Relaxed crystal structures

Nd2NiAl4Ge2 (I4/mmm), relaxed in r2SCAN:
{"group": "I4/mmm", "cell": {"a": 4.199, "c": 19.686}, "sites": [["Nd", "4e", 0, 0, 0.1856], ["Ni", "2a", 0, 0, 0], ["Al", "8g", 0, 0.5, 0.0655], ["Ge", "4e", 0, 0, 0.3429]]}

Y2RuGa4Ge2 (I4/mmm), relaxed in r2SCAN:
{"group": "I4/mmm", "cell": {"a": 4.224, "c": 19.618}, "sites": [["Y", "4e", 0, 0, 0.1793], ["Ru", "2a", 0, 0, 0], ["Ga", "8g", 0, 0.5, 0.0684], ["Ge", "4e", 0, 0, 0.3304]]}

Mg2RhAl4Ge2 (I4/mmm), relaxed in r2SCAN:
{"group": "I4/mmm", "cell": {"a": 4.055, "c": 19.419}, "sites": [["Mg", "4e", 0, 0, 0.1947], ["Rh", "2a", 0, 0, 0], ["Al", "8g", 0, 0.5, 0.0733], ["Ge", "4e", 0, 0, 0.3342]]}

Tb2PtGa4Si2 (I4/mmm), relaxed in r2SCAN:
{"group": "I4/mmm", "cell": {"a": 4.246, "c": 19.094}, "sites": [["Tb", "4e", 0, 0, 0.1836], ["Pt", "2a", 0, 0, 0], ["Ga", "8g", 0, 0.5, 0.0731], ["Si", "4e", 0, 0, 0.3359]]}

Tb2PtAl4Ge2 (I4/mmm), relaxed in r2SCAN:
{"group": "I4/mmm", "cell": {"a": 4.213, "c": 19.505}, "sites": [["Tb", "4e", 0, 0, 0.187], ["Pt", "2a", 0, 0, 0], ["Al", "8g", 0, 0.5, 0.0705], ["Ge", "4e", 0, 0, 0.3374]]}

Y2RuGa4Si2 (I4/mmm), relaxed in r2SCAN:
{"group": "I4/mmm", "cell": {"a": 4.173, "c": 19.544}, "sites": [["Y", "4e", 0, 0, 0.1826], ["Ru", "2a", 0, 0, 0], ["Ga", "8g", 0, 0.5, 0.0701], ["Si", "4e", 0, 0, 0.3334]]}
